Relaxed surfaces of TiGe2 (Fddd)

Miller indices refer to the conventional cell with roughly a = 8.6 Å, b = 5.0 Å, c = 8.9 Å. A slab's termination, or an adsorbate's site, needn't be the most stable one. Unless it was free, the lattice is the bulk crystal's, which may come from another functional.

A (311) slab (20 Ge and 10 Ti atoms), relaxed in r2SCAN:
30
Lattice="5.0488 0 0 -1.2882 7.8349 0 0 0 24.9123" pbc="T T F"
Ge 3.743 4.615 7.281
Ge 2.472 2.155 7.37
Ge 3.839 0.01 7.603
Ti 0.03 7.336 7.574
Ge 1.225 5.045 7.954
Ti -0.02 2.457 8.078
Ge 3.718 6.251 9.648
Ge 1.318 1.044 9.785
Ti 2.497 3.625 9.782
Ge 3.815 1.415 10.345
Ge -0.034 4.075 10.338
Ti 1.224 6.62 10.321
Ge 2.509 5.219 12.146
Ti -1.277 7.827 12.128
Ge 1.241 2.625 12.167
Ge 2.537 0.382 12.745
Ti 3.766 3.014 12.784
Ge -0.019 5.622 12.766
Ge -0.037 1.592 14.568
Ti 1.266 4.222 14.592
Ge 2.523 6.766 14.575
Ge 2.46 1.963 15.127
Ti -0.007 7.216 15.131
Ge 3.821 4.591 15.264
Ti 3.797 0.55 16.834
Ge 1.265 5.796 16.958
Ge -0.061 2.996 17.309
Ti 2.46 3.506 17.338
Ge 1.306 0.851 17.542
Ge 3.796 6.226 17.631

A (111) slab (16 Ge and 8 Ti atoms), relaxed in r2SCAN:
24
Lattice="4.9896 0 0 -1.2684 4.8869 0 0 0 29.9357" pbc="T T F"
Ge 3.807 2.488 7.61
Ge 2.344 0.408 8.188
Ti 1.248 2.799 8.692
Ti 4.973 0.003 9.551
Ge 3.721 2.269 10.066
Ge 1.237 4.281 10.841
Ge 1.238 1.644 11.22
Ge 3.739 3.629 12.247
Ti 3.74 0.998 12.52
Ti 1.272 2.952 13.507
Ge 1.307 0.358 13.84
Ge 3.786 2.316 14.792
Ge 2.514 4.589 15.144
Ge 1.272 1.66 16.095
Ti 0.038 3.953 16.429
Ti 3.828 1.02 17.415
Ge 2.561 3.276 17.689
Ge 1.34 0.374 18.716
Ge 0.074 2.624 19.095
Ge 2.579 4.636 19.87
Ti 2.595 2.015 20.385
Ti 0.063 4.106 21.244
Ge 0.234 1.61 21.748
Ge 2.493 4.418 22.325

A (100) slab (16 Ge and 8 Ti atoms), relaxed in r2SCAN:
24
Lattice="5.0315 0 0 -2.5157 4.3774 0 0 0 31.1989" pbc="T T F"
Ge 0 0 7.475
Ti -1.258 2.189 8.214
Ge 2.516 0 8.627
Ge 1.258 2.189 9.318
Ti 0 0 10.276
Ge -1.258 2.189 10.949
Ge 2.516 0 11.618
Ti 1.258 2.189 12.311
Ge 0 0 13.084
Ge -1.258 2.189 13.814
Ti 2.516 0 14.538
Ge 1.258 2.189 15.225
Ge 0 0 15.974
Ti -1.258 2.189 16.661
Ge 2.516 0 17.385
Ge 1.258 2.189 18.115
Ti 0 0 18.888
Ge -1.258 2.189 19.581
Ge 2.516 0 20.249
Ti 1.258 2.189 20.923
Ge 0 0 21.88
Ge -1.258 2.189 22.572
Ti 2.516 0 22.985
Ge 1.258 2.189 23.724

A (001) slab (16 Ge and 8 Ti atoms), relaxed in r2SCAN:
24
Lattice="4.9896 0 0 -2.4528 4.3451 0 0 0 30.021" pbc="T T F"
Ge 0.078 1.534 7.218
Ge 2.459 2.811 7.218
Ti 2.495 0 7.402
Ge 3.793 0.757 9.48
Ge -1.256 3.589 9.48
Ti 1.268 2.173 9.576
Ge 1.255 0.715 11.727
Ti -1.226 2.173 11.729
Ge 1.282 3.63 11.727
Ti 0 0 13.919
Ge 2.513 1.445 13.913
Ge 0.024 2.9 13.913
Ti 2.495 0 16.102
Ge 0.018 1.445 16.108
Ge 2.518 2.9 16.108
Ge 3.75 0.715 18.294
Ti 1.268 2.173 18.292
Ge -1.213 3.63 18.294
Ti -1.226 2.173 20.445
Ge 1.298 0.757 20.541
Ge 1.239 3.589 20.541
Ti 0 0 22.619
Ge 2.572 1.534 22.803
Ge -0.035 2.811 22.803

A (011) slab (20 Ge and 10 Ti atoms), relaxed in r2SCAN:
30
Lattice="5.0488 0 0 0 8.618 0 0 0 23.4247" pbc="T T F"
Ge 2.451 0.515 7.272
Ge 4.772 2.666 7.334
Ge 2.247 3.797 7.334
Ge 4.975 5.949 7.272
Ti 2.485 6.472 7.484
Ti 5.01 8.609 7.484
Ge 3.772 1.426 9.502
Ti 1.288 2.147 9.476
Ti 3.812 4.316 9.476
Ge 1.248 5.037 9.502
Ge 3.852 7.171 9.556
Ge 1.328 7.91 9.556
Ti 2.542 0.004 11.712
Ge 0.017 0.751 11.712
Ge 2.542 2.863 11.712
Ge 0.017 3.601 11.712
Ge 2.542 5.712 11.712
Ti 0.017 6.459 11.712
Ge 1.311 1.426 13.922
Ti 3.796 2.147 13.948
Ti 1.271 4.316 13.948
Ge 3.836 5.037 13.922
Ge 1.231 7.171 13.869
Ge 3.756 7.91 13.869
Ti 2.598 6.472 15.94
Ti 0.074 8.609 15.94
Ge 0.312 2.666 16.091
Ge 2.836 3.797 16.091
Ge 2.633 0.515 16.152
Ge 0.108 5.949 16.152

A (311) slab with H added as an adsorbate (12 Ge, 1 H and 6 Ti atoms), relaxed in RPBE with the first 9 atoms held:
19
Lattice="5.1249 0 0 -1.2911 7.9595 0 0 0 20.2121" pbc="T T F"
Ge 3.856 4.743 6.035
Ge 2.48 2.211 6.14
Ti 0.015 7.442 6.335
Ge 2.573 7.944 6.384
Ge 1.279 5.125 6.739
Ti -0.042 2.51 6.855
Ge 3.799 6.316 8.475
Ge 1.3 1.095 8.59
Ti 2.56 3.699 8.618
Ti 1.268 6.73 9.01
Ge 3.829 1.418 9.188
Ge 0.025 4.154 9.241
Ge 1.408 2.573 11.048
Ge 2.553 5.418 10.991
Ti 5.037 0.101 11.058
Ti 3.945 3.005 11.468
Ge 1.184 7.91 11.663
Ge -0.096 5.569 11.844
H 4.486 1.398 12.33

A (311) slab with H added as an adsorbate (12 Ge, 1 H and 6 Ti atoms), relaxed in RPBE with the first 9 atoms held:
19
Lattice="5.1249 0 0 -1.2911 7.9595 0 0 0 20.2121" pbc="T T F"
Ge 3.856 4.743 6.035
Ge 2.48 2.211 6.14
Ti 0.015 7.442 6.335
Ge 2.573 7.944 6.384
Ge 1.279 5.125 6.739
Ti -0.042 2.51 6.855
Ge 3.799 6.316 8.475
Ge 1.3 1.095 8.59
Ti 2.56 3.699 8.618
Ge 3.827 1.405 9.139
Ge 0.014 4.106 9.133
Ti 1.242 6.766 9.203
Ti -1.161 7.931 10.919
Ge 2.548 5.329 10.957
Ge 1.295 2.575 11.33
Ti 3.857 3.074 11.388
Ge 2.778 0.461 11.535
Ge -0.061 5.573 11.61
H -0.577 6.942 12.534

A (311) slab with H added as an adsorbate (12 Ge, 1 H and 6 Ti atoms), relaxed in RPBE with the first 9 atoms held:
19
Lattice="5.1249 0 0 -1.2911 7.9595 0 0 0 20.2121" pbc="T T F"
Ge 3.856 4.743 6.035
Ge 2.48 2.211 6.14
Ti 0.015 7.442 6.335
Ge 2.573 7.944 6.384
Ge 1.279 5.125 6.739
Ti -0.042 2.51 6.855
Ge 3.799 6.316 8.475
Ge 1.3 1.095 8.59
Ti 2.56 3.699 8.618
Ge 3.803 1.392 9.095
Ge 0.008 4.097 9.19
Ti 1.239 6.746 9.275
Ti 3.794 7.932 10.835
Ge 2.496 5.226 11.055
Ge 1.156 2.537 11.355
Ti 3.734 2.948 11.378
Ge 2.602 0.398 11.563
Ge -0.136 5.646 11.764
H 0.085 5.708 13.318

A (311) slab (12 Ge and 6 Ti atoms), relaxed in RPBE with the first 9 atoms held:
18
Lattice="5.1249 0 0 -1.2911 7.9595 0 0 0 20.2121" pbc="T T F"
Ge 3.856 4.743 6.035
Ge 2.48 2.211 6.14
Ti 0.015 7.442 6.335
Ge 2.573 7.944 6.384
Ge 1.279 5.125 6.739
Ti -0.042 2.51 6.855
Ge 3.799 6.316 8.475
Ge 1.3 1.095 8.59
Ti 2.56 3.699 8.618
Ge 3.818 1.411 9.127
Ti 1.262 6.758 9.097
Ge 0.026 4.139 9.251
Ti -1.264 7.954 10.867
Ge 2.546 5.332 10.975
Ge 1.252 2.527 11.332
Ti 3.813 3.015 11.392
Ge 2.631 0.29 11.568
Ge -0.044 5.719 11.714

A (311) slab with OH added as an adsorbate (12 Ge, 1 H, 1 O and 6 Ti atoms), relaxed in RPBE with the first 9 atoms held:
20
Lattice="5.1249 0 0 -1.2911 7.9595 0 0 0 20.2121" pbc="T T F"
Ge 3.856 4.743 6.035
Ge 2.48 2.211 6.14
Ti 0.015 7.442 6.335
Ge 2.573 7.944 6.384
Ge 1.279 5.125 6.739
Ti -0.042 2.51 6.855
Ge 3.799 6.316 8.475
Ge 1.3 1.095 8.59
Ti 2.56 3.699 8.618
Ti 1.282 6.739 9.04
Ge 3.812 1.434 9.185
Ge 0.013 4.114 9.217
Ti -1.239 7.932 10.833
Ge 2.576 5.343 10.97
Ge 1.276 2.505 11.098
Ge 2.658 0.177 11.583
Ge 0.062 5.756 11.619
Ti 3.81 3.058 11.715
O 3.68 3.082 13.522
H 3.174 3.22 14.332

A (311) slab with OH added as an adsorbate (12 Ge, 1 H, 1 O and 6 Ti atoms), relaxed in RPBE with the first 9 atoms held:
20
Lattice="5.1249 0 0 -1.2911 7.9595 0 0 0 20.2121" pbc="T T F"
Ge 3.856 4.743 6.035
Ge 2.48 2.211 6.14
Ti 0.015 7.442 6.335
Ge 2.573 7.944 6.384
Ge 1.279 5.125 6.739
Ti -0.042 2.51 6.855
Ge 3.799 6.316 8.475
Ge 1.3 1.095 8.59
Ti 2.56 3.699 8.618
Ti 1.277 6.728 8.977
Ge 3.843 1.425 9.242
Ge 0.022 4.173 9.273
Ge 1.437 2.63 10.947
Ge 2.594 5.444 10.972
Ti 4.992 0.157 11.201
Ti 3.949 3.018 11.558
Ge 1.1 7.612 11.633
Ge -0.145 5.438 12.074
O 4.447 1.518 12.78
H 3.762 1.132 13.355
